Relaxed point defects in Hf2P2O9 (Cmce)

Each is one defect in a periodic cell, named by the atoms that it adds and removes. Nearby atoms may have rearranged, and its site needn't be the most stable one. Unless it was free, the lattice is the bulk crystal's, which may come from another functional.

O in place of one P atom (Hf16O73P15, charge +1, atomic moments summing to 1.7 μB), loosely relaxed in r2SCAN:
104
Lattice="6.6103 -8.6609 0 -6.6103 -8.6609 0 0 0 -11.8644" pbc="T T T"
O 6.507 -8.722 -11.787
Hf -0.023 -15.557 -11.147
Hf -3.298 -11.225 -11.128
Hf 3.321 -11.233 -11.118
Hf -0.002 -6.81 -11.081
O 1.159 -11.358 -10.906
O -1.149 -11.342 -10.905
O -1.154 -2.692 -10.856
O 1.181 -2.69 -10.863
O -4.466 -7.062 -10.789
O -2.129 -6.998 -10.826
O 2.108 -7.023 -10.833
O 4.429 -7.026 -10.798
O -0.026 -13.557 -10.427
O -3.215 -9.248 -10.405
O 3.248 -9.241 -10.406
O 0.018 -4.873 -10.373
P 0.001 -12.084 -10.144
P -3.268 -7.776 -10.093
P 3.264 -7.77 -10.091
P 0.013 -3.389 -10.1
O -0.016 -16.142 -9.166
O -3.309 -11.815 -9.162
O 3.318 -11.823 -9.154
O -0.017 -7.429 -9.133
O 0.004 -11.771 -8.675
O -3.273 -7.514 -8.609
O 3.235 -7.514 -8.607
O 0.014 -3.114 -8.624
P -0.013 -16.433 -7.709
P -3.303 -12.081 -7.678
P 3.301 -12.085 -7.671
P -0.016 -7.715 -7.659
O -0.012 -9.197 -7.389
O -3.338 -4.9 -7.365
O 3.323 -4.897 -7.379
O -0.015 -0.576 -7.398
O -1.175 -15.683 -6.954
O 1.149 -15.687 -6.952
O -2.14 -11.335 -6.95
O -4.47 -11.361 -6.924
O 4.471 -11.37 -6.917
O 2.141 -11.328 -6.95
O -1.178 -6.996 -6.906
O 1.145 -6.993 -6.907
Hf 0 -11.173 -6.708
Hf -3.305 -6.892 -6.658
Hf 3.274 -6.887 -6.66
Hf 0.001 -2.554 -6.644
O 0.002 -13.003 -6.049
O -3.307 -8.664 -5.92
O 3.295 -8.661 -5.922
O -0.009 -4.332 -5.886
Hf -0.02 -14.789 -5.347
Hf -3.308 -10.45 -5.189
Hf 3.306 -10.446 -5.195
Hf -0.013 -6.117 -5.158
O -1.166 -10.326 -4.934
O 1.161 -10.321 -4.939
O -4.552 -5.974 -4.869
O -2.194 -5.995 -4.897
O 2.158 -5.995 -4.914
O 4.505 -5.977 -4.886
O -1.165 -1.599 -4.927
O 1.159 -1.594 -4.933
O -3.303 -12.441 -4.468
O 3.263 -12.439 -4.456
O -0.008 -16.696 -4.429
O -0.009 -8.121 -4.44
P -0.002 -9.604 -4.183
P -3.355 -5.254 -4.161
P 3.312 -5.255 -4.162
P -0.002 -0.869 -4.18
O -0.16 -13.17 -3.571
O -3.314 -9.876 -3.225
O 3.307 -9.861 -3.23
O 0.003 -5.547 -3.204
O 0.006 -9.925 -2.706
O -3.37 -5.524 -2.676
O 3.301 -5.53 -2.685
O 0.004 -1.163 -2.701
O 0.182 -13.544 -2.353
P 3.306 -9.607 -1.751
P -3.258 -9.594 -1.749
P 0.016 -5.236 -1.733
O 0.029 -3.755 -1.479
O 0.129 -12.647 -1.433
O -3.129 -8.131 -1.449
O 3.296 -8.132 -1.437
O -1.214 -14.933 -1.024
O -2.114 -10.394 -1.04
O -4.444 -10.265 -0.976
O 2.129 -10.333 -1.022
O 4.463 -10.345 -1.012
O 1.168 -5.955 -0.974
O -1.142 -5.942 -0.972
O 1.304 -15.107 -0.835
Hf 0.006 -1.786 -0.755
Hf 0.003 -10.335 -0.697
Hf 3.281 -6.151 -0.715
Hf -3.26 -6.14 -0.723
O -3.197 -13.018 -0.007
O 3.277 -13.006 0.001
O -0.016 -8.601 -0.023

O in place of one P atom (Hf16O73P15, charge -1), loosely relaxed in r2SCAN:
104
Lattice="6.6103 -8.6609 0 -6.6103 -8.6609 0 0 0 -11.8644" pbc="T T T"
O 0.002 -0.038 -11.853
O -3.266 -4.339 -11.835
O 3.29 -4.339 -11.846
Hf -0.001 -15.448 -11.37
Hf -3.319 -11.236 -11.128
Hf 3.308 -11.238 -11.133
Hf -0.016 -6.815 -11.133
O 1.145 -11.381 -10.905
O -1.163 -11.349 -10.885
O -4.438 -7.082 -10.774
O 4.42 -7.064 -10.803
O -2.1 -7.034 -10.813
O 2.089 -7.023 -10.82
O -1.169 -2.655 -10.833
O 1.163 -2.672 -10.838
O -3.215 -9.263 -10.378
O 3.206 -9.251 -10.377
O -0.014 -4.866 -10.374
O -0.041 -13.561 -10.348
P -0.014 -12.087 -10.125
P -3.258 -7.781 -10.089
P 3.25 -7.769 -10.096
P -0.007 -3.387 -10.103
O -0.019 -16.122 -9.207
O -3.308 -11.818 -9.146
O 3.294 -11.796 -9.147
O -0.001 -7.445 -9.14
O 0.003 -11.721 -8.66
O -3.235 -7.534 -8.593
O 3.242 -7.508 -8.602
O -0.002 -3.119 -8.619
P -0.009 -16.401 -7.758
P -3.304 -12.077 -7.668
P 3.296 -12.075 -7.673
P -0.003 -7.718 -7.667
O -0.007 -9.195 -7.365
O -3.325 -4.892 -7.387
O 3.319 -4.889 -7.358
O -0.011 -0.551 -7.396
O -1.164 -15.671 -6.952
O 1.15 -15.674 -6.964
O 4.463 -11.353 -6.925
O -4.471 -11.347 -6.926
O -2.143 -11.33 -6.939
O 2.135 -11.337 -6.932
O -1.159 -6.991 -6.912
O 1.159 -7 -6.911
Hf -0.004 -11.185 -6.69
Hf -3.304 -6.886 -6.677
Hf 3.299 -6.891 -6.673
Hf -0.005 -2.528 -6.665
O -0.013 -12.989 -5.976
O -3.304 -8.659 -5.908
O 3.3 -8.664 -5.907
O 0.003 -4.31 -5.904
Hf -0.007 -14.792 -5.302
Hf 3.301 -10.457 -5.181
Hf -3.313 -10.446 -5.185
Hf -0.006 -6.093 -5.167
O -1.168 -10.314 -4.924
O 1.156 -10.311 -4.927
O -4.494 -6.001 -4.925
O -2.159 -5.975 -4.944
O 2.162 -5.982 -4.938
O 4.511 -5.979 -4.872
O -1.168 -1.619 -4.928
O 1.157 -1.612 -4.934
O -3.287 -12.44 -4.483
O 3.271 -12.449 -4.486
O -0.009 -16.726 -4.446
O -0.006 -8.108 -4.434
P -0.006 -9.589 -4.174
P -3.325 -5.265 -4.177
P 3.313 -5.255 -4.17
P -0.006 -0.891 -4.178
O 0.298 -13.895 -3.275
O -3.314 -9.89 -3.225
O 3.297 -9.901 -3.222
O -0.001 -5.53 -3.216
O -0.008 -9.913 -2.701
O -3.275 -5.55 -2.713
O 3.26 -5.518 -2.699
O -0.002 -1.189 -2.709
O -0.501 -13.259 -2.414
P -3.286 -9.608 -1.743
P 3.267 -9.604 -1.743
P -0.009 -5.254 -1.725
O 0.225 -12.53 -1.608
O -3.219 -8.142 -1.453
O 3.186 -8.135 -1.474
O -0.011 -3.77 -1.462
O -1.278 -14.834 -0.97
O -2.124 -10.383 -1.037
O 2.113 -10.37 -1.02
O -4.456 -10.318 -0.996
O 4.444 -10.3 -0.994
O -1.161 -5.985 -0.988
O 1.152 -5.974 -0.982
O 1.255 -14.782 -0.902
Hf -0.01 -10.388 -0.683
Hf -3.428 -6.143 -0.719
Hf 3.381 -6.149 -0.718
Hf -0.006 -1.766 -0.728
O -0.007 -8.645 -0.005

O in place of one P atom (Hf16O73P15, charge -3), loosely relaxed in r2SCAN:
104
Lattice="6.6103 -8.6609 0 -6.6103 -8.6609 0 0 0 -11.8644" pbc="T T T"
O -3.227 -4.357 -11.803
O 3.277 -4.361 -11.807
O 0.019 -0.054 -11.84
Hf -0.007 -15.42 -11.432
Hf -0.005 -6.923 -11.182
Hf -3.305 -11.256 -11.134
Hf 3.308 -11.257 -11.129
O -1.167 -11.373 -10.863
O 1.157 -11.437 -10.907
O -2.093 -7.071 -10.808
O 2.083 -7.058 -10.79
O -1.162 -2.673 -10.82
O 1.163 -2.697 -10.833
O -4.426 -7.086 -10.725
O 4.416 -7.104 -10.744
O -3.233 -9.284 -10.353
O -0.019 -4.901 -10.369
O -0.051 -13.581 -10.293
O 3.194 -9.284 -10.348
P -0.013 -12.102 -10.114
P -3.25 -7.799 -10.068
P 3.24 -7.798 -10.065
P -0.002 -3.429 -10.102
O -0.011 -16.126 -9.184
O -3.306 -11.817 -9.138
O 3.297 -11.813 -9.136
O -0.006 -7.474 -9.145
O 0.021 -11.693 -8.66
O -3.199 -7.555 -8.569
O 3.221 -7.552 -8.565
O 0.005 -3.139 -8.616
P 0.002 -16.377 -7.727
P -3.302 -12.074 -7.663
P 3.305 -12.077 -7.662
P 0.007 -7.713 -7.67
O -3.302 -4.889 -7.363
O 3.317 -4.886 -7.358
O -0.002 -0.543 -7.371
O 0.016 -9.186 -7.343
O 1.182 -15.681 -6.956
O -1.167 -15.674 -6.934
O -4.467 -11.341 -6.923
O -2.144 -11.325 -6.929
O 2.148 -11.336 -6.918
O 4.47 -11.338 -6.926
O -1.152 -6.979 -6.918
O 1.167 -6.969 -6.932
Hf 0 -11.198 -6.681
Hf -3.309 -6.896 -6.662
Hf 3.325 -6.889 -6.656
Hf 0.004 -2.508 -6.675
O -0.02 -13.014 -6.098
O -3.288 -8.664 -5.881
O 3.287 -8.66 -5.872
O 0.004 -4.289 -5.905
Hf 0.012 -14.718 -5.154
Hf -3.299 -10.454 -5.166
Hf 3.303 -10.455 -5.165
Hf 0.009 -6.085 -5.176
O -1.162 -10.298 -4.922
O 1.162 -10.328 -4.903
O -4.444 -6.012 -4.922
O -2.128 -5.973 -4.934
O 2.152 -5.978 -4.944
O 4.481 -5.969 -4.886
O -1.163 -1.619 -4.928
O 1.165 -1.62 -4.924
O -3.322 -12.437 -4.479
O 3.303 -12.448 -4.489
O 0.021 -8.095 -4.549
O 0.005 -16.736 -4.434
P 0.003 -9.557 -4.184
P -3.296 -5.265 -4.163
P 3.298 -5.253 -4.154
P 0.001 -0.895 -4.17
O 0.168 -13.808 -3.421
O -3.31 -9.907 -3.211
O 3.327 -9.911 -3.209
O 0.013 -5.543 -3.214
O -0.654 -12.723 -2.947
O -0.005 -9.731 -2.701
O -3.245 -5.536 -2.702
O 3.217 -5.533 -2.696
O -0.004 -1.213 -2.704
O -0.086 -12.259 -1.738
P -3.29 -9.618 -1.728
P 3.28 -9.621 -1.728
P -0.001 -5.28 -1.715
O 3.18 -8.157 -1.461
O -3.242 -8.15 -1.463
O -0.012 -3.79 -1.455
O -2.147 -10.374 -1.002
O 2.145 -10.409 -1.016
O -4.467 -10.333 -0.995
O 4.463 -10.306 -0.977
O -1.162 -6.012 -0.998
O 1.158 -5.996 -0.979
O -1.297 -14.86 -0.943
O 1.289 -14.78 -0.889
Hf 0.005 -10.538 -0.759
Hf -3.463 -6.165 -0.697
Hf 3.458 -6.172 -0.704
Hf 0.002 -1.777 -0.706
O -0.006 -8.7 -0.037

O in place of one P atom (Hf16O73P15, charge -5), loosely relaxed in r2SCAN:
104
Lattice="6.6103 -8.6609 0 -6.6103 -8.6609 0 0 0 -11.8644" pbc="T T T"
O 0.12 -8.692 -11.755
O -3.28 -4.322 -11.847
O -6.44 -8.773 -11.708
Hf -3.252 -11.242 -11.166
Hf 3.278 -11.2 -11.163
Hf 0.058 -6.949 -11.178
Hf 0.097 -15.513 -11.139
O 2.363 -6.936 -10.92
O -1.162 -2.667 -10.868
O 1.175 -2.718 -10.893
O 1.192 -11.331 -10.821
O -2.01 -7.113 -10.774
O -1.212 -11.297 -10.691
O -4.335 -6.974 -10.731
O 3.303 -9.22 -10.457
O -3.314 -9.253 -10.386
O -0.019 -4.88 -10.35
O 0.01 -13.54 -10.262
O 4.738 -7.152 -10.199
P 0.011 -12.047 -10.115
P -3.203 -7.779 -10.077
P 3.375 -7.753 -10.05
P 0.003 -3.405 -10.132
O -3.401 -11.831 -9.18
O 3.342 -11.754 -9.159
O 0.374 -16.211 -9.135
O 0.103 -7.403 -9.145
O 0.012 -3.061 -8.652
O 0.095 -11.676 -8.644
O -3.19 -7.559 -8.574
O 2.966 -7.637 -8.573
P 0.073 -16.372 -7.687
P -3.311 -12.055 -7.704
P 3.344 -12.041 -7.692
P 0.017 -7.703 -7.686
O -0.035 -9.174 -7.391
O -3.234 -4.86 -7.421
O 3.342 -4.869 -7.396
O 0.037 -0.538 -7.318
O 5.369 -7.069 -7.195
O -2.155 -11.265 -7.026
O -1.149 -6.939 -6.964
O 1.19 -15.675 -6.875
O -4.471 -11.331 -6.939
O 2.183 -11.341 -6.927
O 4.5 -11.294 -6.95
O 1.155 -6.997 -6.889
Hf 0.008 -11.239 -6.719
Hf -3.328 -6.85 -6.681
Hf 3.356 -6.899 -6.749
Hf 0.022 -2.48 -6.683
O -0.095 -13.05 -6.248
O -3.234 -8.613 -5.902
O 3.318 -8.627 -5.873
O -0.011 -4.269 -5.919
Hf -3.28 -10.397 -5.211
Hf 3.33 -10.427 -5.197
Hf -0.001 -6.082 -5.227
O 2.131 -5.898 -5.087
O -1.148 -10.317 -4.972
O 1.189 -10.292 -4.98
O -4.391 -5.964 -4.981
Hf 0.037 -14.501 -4.885
O -2.102 -5.959 -4.941
O -1.129 -1.579 -4.936
O 1.195 -1.569 -4.923
O 4.451 -5.969 -4.845
O -3.255 -12.377 -4.664
O -0.004 -8.097 -4.552
O 3.387 -12.414 -4.525
O 0.024 -16.678 -4.402
P 3.246 -5.172 -4.289
P 0.016 -9.573 -4.245
P -3.275 -5.225 -4.198
P 0.024 -0.833 -4.172
O 0.361 -13.369 -3.57
O -3.258 -9.876 -3.237
O 3.361 -9.92 -3.248
O -0.026 -5.553 -3.241
O 0.026 -9.819 -2.777
O 2.896 -5.27 -2.845
O -3.278 -5.495 -2.732
O 0.02 -1.186 -2.708
O -1.582 -14.931 -1.968
P 3.247 -9.587 -1.774
P -3.306 -9.579 -1.749
P -0.084 -5.278 -1.745
O 2.965 -8.136 -1.587
O -3.357 -8.104 -1.503
O -0.106 -3.787 -1.491
O 2.181 -10.474 -1.084
O -4.466 -10.361 -1.062
O -0.261 -12.373 -1.034
O -2.148 -10.245 -0.98
O 4.48 -10.149 -0.994
Hf 3.279 -6.061 -1
O -1.206 -6.044 -1.025
O 1.11 -5.958 -1.007
Hf 0.01 -10.62 -0.853
O 1.153 -14.869 -0.844
Hf -3.58 -6.112 -0.757
Hf 0.007 -1.758 -0.713
O 5.12 -6.732 -0.587
O -3.274 -12.975 -0.083

O in place of one P atom (Hf16O73P15, charge -7), loosely relaxed in r2SCAN:
104
Lattice="6.6103 -8.6609 0 -6.6103 -8.6609 0 0 0 -11.8644" pbc="T T T"
O -6.558 -8.698 -11.796
O 0.103 -8.684 -11.771
O -3.261 -4.302 -11.829
Hf -0.059 -15.418 -11.233
Hf -3.263 -11.235 -11.137
Hf 3.278 -11.191 -11.108
Hf 0.127 -6.983 -11.082
O -1.168 -11.432 -10.868
O 1.195 -11.401 -10.886
O 2.309 -6.962 -10.795
O -1.162 -2.663 -10.793
O 1.169 -2.645 -10.804
O -1.954 -7.068 -10.663
O -4.292 -6.99 -10.718
O 3.221 -9.261 -10.386
O -3.22 -9.241 -10.363
O 0.035 -4.869 -10.329
O 0.06 -13.532 -10.165
P 0.028 -12.034 -10.065
O 4.715 -7.271 -10.131
P 0.014 -3.4 -10.078
P -3.164 -7.766 -10.034
P 3.327 -7.785 -9.963
O 0.398 -16.259 -9.195
O 3.289 -11.781 -9.089
O -3.294 -11.73 -9.124
O 0.12 -7.531 -9.024
O 0.045 -11.447 -8.689
O 0.014 -3.122 -8.586
O 2.965 -7.694 -8.478
O -3.184 -7.585 -8.522
P 0.114 -16.48 -7.763
P -3.313 -12.102 -7.669
P 3.339 -12.102 -7.623
P 0.056 -7.818 -7.551
O 3.152 -4.924 -7.517
O -3.201 -4.923 -7.382
O 0.089 -0.644 -7.407
O 0.013 -13.436 -7.165
O 0.039 -9.27 -7.194
O 5.443 -7.184 -7.18
O -2.116 -11.469 -6.898
O -4.439 -11.341 -6.89
O 4.496 -11.341 -6.898
O -5.383 -7.144 -6.885
O -1.122 -7.022 -6.865
O 2.173 -11.445 -6.819
O 1.175 -7.023 -6.773
Hf -3.276 -6.939 -6.61
Hf 3.338 -6.884 -6.638
Hf 0.034 -2.523 -6.616
Hf 0.022 -11.578 -6.537
O -3.233 -8.698 -5.861
O 0.042 -4.307 -5.852
O 3.364 -8.67 -5.838
Hf -0.073 -14.474 -5.534
O -2.107 -14.484 -5.325
Hf -3.233 -10.514 -5.118
Hf 3.311 -10.431 -5.129
Hf 0.082 -6.106 -5.102
O 0.074 -12.672 -4.865
O -1.15 -10.271 -4.867
O -2.14 -6.004 -4.908
O 2.248 -6.037 -4.858
O -4.474 -5.917 -4.949
O -1.117 -1.595 -4.919
O 1.199 -1.582 -4.903
O 1.239 -10.228 -4.825
O 0.012 -16.659 -4.48
O -3.098 -12.427 -4.543
O -0.003 -8.066 -4.499
O 3.408 -12.432 -4.44
P 0.021 -9.54 -4.164
P -3.301 -5.255 -4.17
P 0.031 -0.802 -4.181
P 3.367 -5.224 -3.986
O -3.315 -9.862 -3.184
O 3.413 -9.878 -3.182
O -0.142 -5.579 -3.15
O 4.371 -5.974 -3.048
O 2.425 -4.846 -2.754
O 0.001 -9.662 -2.676
O -3.322 -5.546 -2.706
O 0.021 -1.126 -2.702
P -3.292 -9.57 -1.703
P 3.296 -9.543 -1.711
P -0.062 -5.286 -1.655
O -0.034 -12.29 -1.62
O 3.13 -8.074 -1.509
O -3.248 -8.098 -1.449
O -0.058 -3.788 -1.406
Hf 3.334 -5.927 -1.21
O 2.191 -10.373 -1.025
O -4.476 -10.276 -0.981
O -2.154 -10.31 -0.976
O 4.494 -10.19 -0.94
O -1.201 -6.003 -0.908
O 1.114 -6.022 -0.941
O 1.198 -14.844 -0.844
Hf 0.012 -10.678 -0.846
Hf -3.538 -6.117 -0.686
Hf 0.012 -1.736 -0.692
O -1.509 -14.899 -0.516
O 3.214 -4.258 -0.087

O in place of one P atom (Hf16O73P15, charge +2, atomic moments summing to 2.5 μB), loosely relaxed in r2SCAN:
104
Lattice="6.6103 -8.6609 0 -6.6103 -8.6609 0 0 0 -11.8644" pbc="T T T"
O -3.187 -13.023 -11.857
Hf -0.049 -15.422 -11.072
Hf -3.298 -11.219 -11.11
Hf 3.316 -11.238 -11.114
Hf -0.002 -6.812 -11.058
O -1.146 -11.305 -10.892
O 1.163 -11.309 -10.887
O -1.142 -2.67 -10.879
O 1.181 -2.714 -10.896
O 4.459 -7.085 -10.809
O -4.489 -7.017 -10.751
O -2.144 -7.008 -10.831
O 2.127 -7.031 -10.842
O -0.009 -13.499 -10.423
O 3.251 -9.26 -10.392
O -3.268 -9.233 -10.419
O -0.01 -4.873 -10.379
P 0.006 -12.013 -10.125
P -3.287 -7.767 -10.082
P 3.269 -7.788 -10.084
P 0.012 -3.39 -10.108
O -0.022 -16.162 -9.165
O -3.301 -11.799 -9.157
O 3.318 -11.831 -9.159
O -0.021 -7.449 -9.135
O 0.001 -11.75 -8.655
O -3.277 -7.518 -8.601
O 3.256 -7.512 -8.608
O 0.021 -3.094 -8.641
P -0.017 -16.444 -7.693
P -3.3 -12.087 -7.674
P 3.296 -12.092 -7.671
P -0.021 -7.732 -7.655
O -0.021 -9.209 -7.388
O -3.351 -4.906 -7.37
O 3.324 -4.905 -7.398
O -0.017 -0.582 -7.384
O -1.175 -15.694 -6.948
O 1.143 -15.696 -6.948
O -4.469 -11.37 -6.922
O -2.136 -11.351 -6.936
O 4.468 -11.378 -6.921
O 2.137 -11.335 -6.949
O -1.182 -7.008 -6.908
O 1.142 -7.01 -6.912
Hf 0.001 -11.171 -6.679
Hf 3.269 -6.888 -6.661
Hf -3.311 -6.891 -6.65
Hf 0 -2.566 -6.649
O 0.004 -13.009 -6.014
O -3.314 -8.666 -5.914
O 3.297 -8.664 -5.918
O -0.015 -4.336 -5.894
Hf -0.03 -14.802 -5.336
Hf -3.309 -10.458 -5.194
Hf 3.306 -10.45 -5.199
Hf -0.019 -6.121 -5.178
O -1.165 -10.325 -4.926
O 1.16 -10.317 -4.93
O -4.561 -5.981 -4.862
O -2.201 -5.992 -4.9
O 2.144 -5.991 -4.924
O 4.49 -5.983 -4.9
O -1.166 -1.609 -4.931
O 1.159 -1.6 -4.939
O -3.308 -12.444 -4.453
O -0.015 -16.708 -4.412
O 3.25 -12.442 -4.444
O -0.012 -8.115 -4.443
P -0.004 -9.595 -4.182
P -3.363 -5.258 -4.162
P 3.301 -5.26 -4.171
P -0.003 -0.883 -4.19
O -0.226 -13.245 -3.522
O -3.318 -9.878 -3.229
O 3.321 -9.875 -3.226
O -0.006 -5.572 -3.21
O 0.004 -9.91 -2.703
O 3.294 -5.554 -2.694
O -3.379 -5.536 -2.675
O 0.008 -1.189 -2.707
O 0.287 -13.518 -2.355
P -3.267 -9.595 -1.757
P 3.326 -9.596 -1.753
P 0.007 -5.28 -1.745
O 0.371 -12.559 -1.526
O -3.145 -8.132 -1.452
O 3.345 -8.121 -1.452
O 0.01 -3.786 -1.5
O -2.131 -10.393 -1.034
O -4.471 -10.251 -0.987
O 2.15 -10.306 -1.008
O 4.491 -10.329 -1.002
O -1.158 -5.959 -0.977
O 1.17 -5.956 -0.973
O -1.19 -14.715 -0.938
O 1.249 -15.272 -0.826
Hf 0.017 -1.894 -0.816
Hf 0.005 -10.315 -0.71
Hf -3.267 -6.15 -0.737
Hf 3.297 -6.158 -0.735
O 3.222 -13.018 -0.011
O 6.528 -8.653 -0.019
O -0.019 -8.582 -0.041

O in place of one P atom (Hf16O73P15, charge -2, atomic moments summing to 0.9 μB), loosely relaxed in r2SCAN:
104
Lattice="6.6103 -8.6609 0 -6.6103 -8.6609 0 0 0 -11.8644" pbc="T T T"
O -3.28 -4.353 -11.823
O 3.271 -4.355 -11.813
O -0.005 -0.053 -11.844
Hf -0.014 -15.433 -11.426
Hf -3.318 -11.252 -11.133
Hf 3.304 -11.252 -11.138
Hf -0.013 -6.844 -11.149
O -1.165 -11.373 -10.897
O 1.145 -11.392 -10.912
O 2.068 -7.054 -10.792
O -2.086 -7.048 -10.792
O -1.172 -2.672 -10.831
O 1.159 -2.675 -10.831
O -4.424 -7.092 -10.749
O 4.403 -7.094 -10.743
O -3.206 -9.277 -10.366
O 3.187 -9.279 -10.352
O -0.01 -4.878 -10.359
O -0.023 -13.572 -10.329
P -0.012 -12.097 -10.132
P -3.248 -7.793 -10.076
P 3.228 -7.795 -10.066
P -0.008 -3.4 -10.1
O -0.015 -16.122 -9.193
O -3.309 -11.822 -9.141
O 3.293 -11.811 -9.145
O -0.001 -7.453 -9.134
O -0.001 -11.704 -8.673
O -3.222 -7.554 -8.575
O 3.205 -7.547 -8.566
O -0.007 -3.118 -8.616
P -0.009 -16.391 -7.745
P -3.304 -12.078 -7.665
P 3.297 -12.077 -7.67
P 0.001 -7.709 -7.662
O -3.321 -4.891 -7.375
O 3.324 -4.889 -7.352
O -0.011 -0.546 -7.381
O 0.002 -9.186 -7.348
O -1.172 -15.674 -6.94
O 1.157 -15.676 -6.95
O -4.472 -11.349 -6.923
O -2.146 -11.323 -6.937
O 2.137 -11.334 -6.933
O 4.462 -11.349 -6.924
O -1.157 -6.98 -6.912
O 1.158 -6.98 -6.908
Hf -0.005 -11.185 -6.701
Hf -3.302 -6.892 -6.672
Hf 3.305 -6.893 -6.661
Hf -0.005 -2.517 -6.669
O -0.02 -13.006 -6.072
O -3.292 -8.661 -5.892
O 3.29 -8.659 -5.876
O 0.004 -4.295 -5.898
Hf 0.006 -14.761 -5.273
Hf -3.312 -10.45 -5.178
Hf 3.3 -10.458 -5.173
Hf 0.001 -6.084 -5.163
O -1.167 -10.319 -4.917
O 1.156 -10.324 -4.916
O -4.471 -6.005 -4.934
O -2.145 -5.97 -4.945
O 2.169 -5.977 -4.938
O 4.516 -5.966 -4.856
O -1.168 -1.614 -4.928
O 1.157 -1.607 -4.933
O -3.293 -12.436 -4.478
O 3.281 -12.449 -4.489
O 0.001 -8.104 -4.505
O -0.009 -16.722 -4.443
P -0.005 -9.573 -4.185
P -3.313 -5.266 -4.171
P 3.312 -5.252 -4.151
P -0.006 -0.885 -4.176
O 0.348 -13.771 -3.407
O -3.322 -9.896 -3.223
O 3.305 -9.912 -3.217
O 0.004 -5.545 -3.209
O -0.011 -9.814 -2.702
O -3.258 -5.552 -2.713
O 3.237 -5.517 -2.688
O -0.003 -1.191 -2.709
O -0.523 -13.033 -2.649
O 0.159 -12.378 -1.7
P -3.283 -9.619 -1.74
P 3.27 -9.612 -1.738
P -0.006 -5.268 -1.713
O -3.194 -8.157 -1.452
O 3.184 -8.146 -1.474
O -0.007 -3.779 -1.465
O -2.13 -10.408 -1.044
O 2.119 -10.379 -1.021
O -4.458 -10.32 -0.993
O 4.447 -10.31 -0.991
O -1.165 -5.987 -0.981
O 1.148 -5.987 -0.972
O -1.301 -14.839 -0.938
O 1.268 -14.827 -0.93
Hf -0.008 -10.417 -0.71
Hf -3.463 -6.17 -0.708
Hf 3.429 -6.177 -0.689
Hf -0.006 -1.773 -0.719
O -0.02 -8.668 -0.002

O in place of one P atom (Hf16O73P15, charge -4, atomic moments summing to 0.9 μB), loosely relaxed in r2SCAN:
104
Lattice="6.6103 -8.6609 0 -6.6103 -8.6609 0 0 0 -11.8644" pbc="T T T"
O -3.167 -4.338 -11.804
O 3.304 -4.348 -11.819
Hf -0.012 -15.416 -11.373
Hf -0.006 -6.88 -11.184
Hf -3.295 -11.246 -11.13
Hf 3.313 -11.246 -11.119
O 1.156 -11.472 -10.896
O -1.161 -11.344 -10.825
O -2.09 -7.07 -10.839
O 2.075 -7.028 -10.808
O 1.172 -2.686 -10.831
O -1.155 -2.625 -10.803
O -4.42 -7.085 -10.724
O 4.405 -7.099 -10.725
O -3.235 -9.282 -10.366
O 3.165 -9.271 -10.378
O -0.039 -4.871 -10.391
O -0.109 -13.581 -10.241
P -0.021 -12.102 -10.077
P -3.237 -7.797 -10.085
P 3.213 -7.787 -10.075
P -0.001 -3.404 -10.103
O -0.005 -16.215 -9.234
O -3.288 -11.808 -9.135
O 3.294 -11.793 -9.131
O -0.006 -7.45 -9.15
O 0.041 -11.694 -8.63
O -3.148 -7.563 -8.592
O 3.156 -7.572 -8.577
O 0.019 -3.145 -8.618
P 0.002 -16.415 -7.761
P -3.297 -12.082 -7.66
P 3.316 -12.082 -7.659
P 0.011 -7.721 -7.675
O 0.023 -9.195 -7.366
O -3.277 -4.899 -7.396
O 3.299 -4.898 -7.383
O 0.005 -0.585 -7.384
O -5.397 -7.075 -7.053
O 5.404 -7.08 -7.045
O -4.458 -11.34 -6.931
O -2.138 -11.349 -6.913
O 2.164 -11.35 -6.901
O 4.483 -11.347 -6.931
O -1.151 -6.996 -6.92
O 1.17 -6.98 -6.933
Hf -3.325 -6.917 -6.682
Hf 3.351 -6.91 -6.668
Hf 0.016 -2.523 -6.673
Hf 0.01 -11.226 -6.626
O 0.007 -12.979 -5.993
O -3.299 -8.687 -5.89
O 3.3 -8.683 -5.87
O 0.015 -4.315 -5.941
Hf -3.283 -10.468 -5.155
Hf 3.307 -10.473 -5.162
Hf 0.016 -6.102 -5.194
Hf 0.029 -14.752 -5.019
O -4.398 -6.012 -5.006
O 4.45 -5.985 -4.956
O -1.158 -10.271 -4.9
O 1.173 -10.326 -4.873
O -2.099 -5.991 -4.924
O 2.139 -5.999 -4.938
O -1.158 -1.702 -4.908
O 1.176 -1.698 -4.903
O 0.04 -8.091 -4.55
O 0.004 -16.827 -4.519
O -3.347 -12.454 -4.5
O 3.328 -12.464 -4.484
P 0.016 -9.548 -4.156
P -3.287 -5.289 -4.188
P 3.303 -5.273 -4.181
P 0.007 -0.953 -4.178
O 0.157 -14.23 -3.329
O -3.293 -9.896 -3.197
O 3.329 -9.921 -3.197
O 0.018 -5.512 -3.229
O -0.751 -12.287 -2.998
O 0.022 -9.667 -2.667
O -3.283 -5.569 -2.723
O 3.257 -5.55 -2.717
O 0.002 -1.226 -2.702
O -0.262 -12.107 -1.746
P -3.31 -9.597 -1.716
P 3.278 -9.619 -1.72
P -0.005 -5.263 -1.731
O 3.172 -8.154 -1.46
O -3.344 -8.126 -1.46
O -0.03 -3.775 -1.455
O -4.469 -10.36 -1.004
O 2.151 -10.412 -0.999
O -2.154 -10.288 -0.952
O 4.468 -10.29 -0.969
O -1.162 -6.004 -1.022
O 1.158 -5.965 -0.992
O -1.285 -14.881 -0.91
O 1.271 -14.602 -0.759
Hf 0.008 -10.49 -0.698
Hf 3.462 -6.165 -0.721
Hf -3.477 -6.135 -0.703
Hf 0.005 -1.766 -0.707
O -6.554 -8.688 -0.019
O 0.014 -8.646 -0.029
